Relaxed surfaces of GaInAs2 (I-42d)

Miller indices refer to the conventional cell with roughly a = 5.9 Å, c = 11.8 Å. A slab's termination, or an adsorbate's site, needn't be the most stable one. Unless it was free, the lattice is the bulk crystal's, which may come from another functional.

A (110) slab (12 As, 6 Ga and 6 In atoms), relaxed in r2SCAN:
24
Lattice="7.1864 0 0 -2.3454 6.7928 0 0 0 24.9798" pbc="T T F"
As 0.049 2.67 6.926
As 2.275 5.9 7.132
In 6.936 0.199 7.723
Ga 2.134 3.554 7.761
In -1.075 3.345 9.244
As 3.64 2.408 9.273
Ga 1.34 6.724 9.265
As -0.997 5.964 9.517
As 2.572 5.989 11.305
As 0.026 2.412 11.492
In 2.5 3.352 11.486
Ga -2.266 6.734 11.507
Ga -1.094 3.338 13.473
As -1.147 5.809 13.488
In 1.327 6.748 13.494
As 3.744 2.593 13.675
As 0.176 2.567 15.463
Ga 2.513 3.327 15.715
As 2.468 5.804 15.707
In -2.248 6.741 15.736
Ga 3.306 0.158 17.219
In 5.764 3.595 17.257
As 3.448 2.503 17.848
As -1.124 6.067 18.054

A (102) slab (20 As, 10 Ga and 10 In atoms), relaxed in r2SCAN:
40
Lattice="5.8982 0 0 0 16.6178 0 0 0 22.861" pbc="T T F"
As 1.456 4.345 6.941
As 1.247 0.003 7.039
As 1.567 8.326 7.041
As 1.353 12.297 7.149
In 2.632 2.124 7.662
In 2.639 14.506 7.697
Ga 2.643 6.284 7.765
Ga 2.649 10.359 7.8
In 0.156 4.168 9.267
In 0.136 8.313 9.285
As 4.539 10.487 9.298
Ga 0.127 12.458 9.288
As 4.694 14.541 9.31
Ga 0.157 16.615 9.26
As 4.574 1.976 9.409
As 4.416 6.236 9.411
As 1.558 0.102 11.319
Ga 3.073 2.066 11.379
As 1.718 4.138 11.431
As 1.401 12.447 11.431
In 3.047 14.53 11.389
Ga 3.073 6.21 11.482
As 1.558 8.175 11.542
In 3.047 10.364 11.472
As 4.416 2.041 13.45
As 4.574 6.3 13.452
In 0.156 4.109 13.594
Ga 0.157 8.28 13.601
As 4.694 10.354 13.551
Ga 0.127 12.436 13.573
As 4.539 14.408 13.563
In 0.136 16.581 13.576
Ga 2.643 1.993 15.096
Ga 2.649 14.536 15.061
In 2.632 6.152 15.199
In 2.639 10.388 15.164
As 1.353 12.597 15.712
As 1.247 8.274 15.822
As 1.567 16.569 15.82
As 1.456 3.932 15.92

A (211) slab (16 As, 8 Ga and 8 In atoms), relaxed in r2SCAN with the first 12 atoms held:
32
Lattice="7.1864 0 0 -0.075 11.0098 0 0 0 24.377" pbc="T T F"
In 7.111 9.43 10.387
As 4.648 10.336 10.642
Ga 5.939 5.497 11.03
As 3.599 6.243 11.22
Ga 4.766 1.563 11.673
As 2.426 2.229 12.061
In 3.518 8.64 12.316
As 1.055 9.466 12.77
In 2.345 4.707 12.96
As 7.068 5.613 13.216
Ga 1.173 0.773 13.603
As 6.019 1.519 13.793
As 3.212 7.923 7.377
In 5.404 6.577 7.717
As 2.024 4.024 7.836
In 4.572 3.92 8.127
As 0.987 10.933 8.486
Ga 3.065 9.832 8.829
Ga 2.325 6.209 8.993
As 0.042 6.969 9.54
In 1.278 2.273 9.647
As 5.956 3.122 10.215
Ga -0.004 7.782 14.336
As 4.74 8.557 14.741
In 6.193 3.913 14.946
In 4.287 0.115 15.182
As 3.718 4.685 15.264
Ga 3.139 6.967 15.685
As 1.942 0.877 16.021
Ga 2.024 3.309 16.224
As 0.929 7.149 16.604
As 0.306 4.757 17.121

A (116) slab (24 As, 12 Ga and 12 In atoms), relaxed in r2SCAN with the first 16 atoms held:
48
Lattice="8.3413 0 0 0 13.813 0 0 0 23.662" pbc="T T F"
Ga 0 6.257 10.704
In 4.171 6.257 10.704
Ga 2.085 13.164 10.704
In 6.256 13.164 10.704
As 6.149 1.956 11.101
As 4.277 8.863 11.101
As 2.192 1.763 11.191
As 8.235 8.67 11.191
In 0 2.48 12.471
Ga 4.171 2.48 12.471
In 2.085 9.386 12.471
Ga 6.256 9.386 12.471
As 0.107 5.085 12.868
As 1.979 11.991 12.868
As 4.064 4.892 12.958
As 6.363 11.798 12.958
As 4.288 2.84 7.32
As 6.139 9.747 7.32
As 8.261 2.635 7.437
As 2.166 9.542 7.437
In 4.98 0.368 7.628
In 5.446 7.275 7.628
Ga 7.64 0.386 7.82
Ga 2.787 7.293 7.82
In 2.135 2.991 8.799
Ga 6.245 3.158 8.814
In 8.291 9.898 8.799
Ga 4.181 10.064 8.814
As 1.958 5.641 9.378
As 6.382 5.55 9.422
As 0.127 12.548 9.378
As 4.045 12.457 9.422
Ga 2.016 5.406 14.299
In 6.288 5.534 14.316
Ga 0.069 12.313 14.299
In 4.138 12.44 14.316
As 8.32 0.951 14.71
As 4.356 1.335 14.733
As 2.107 7.857 14.71
As 6.07 8.241 14.733
Ga 6.496 2.254 15.549
Ga 3.931 9.16 15.549
In 2.055 2.232 15.637
In 0.031 9.139 15.637
As 7.107 4.334 16.593
As 1.267 4.516 16.551
As 3.32 11.24 16.593
As 0.818 11.422 16.551
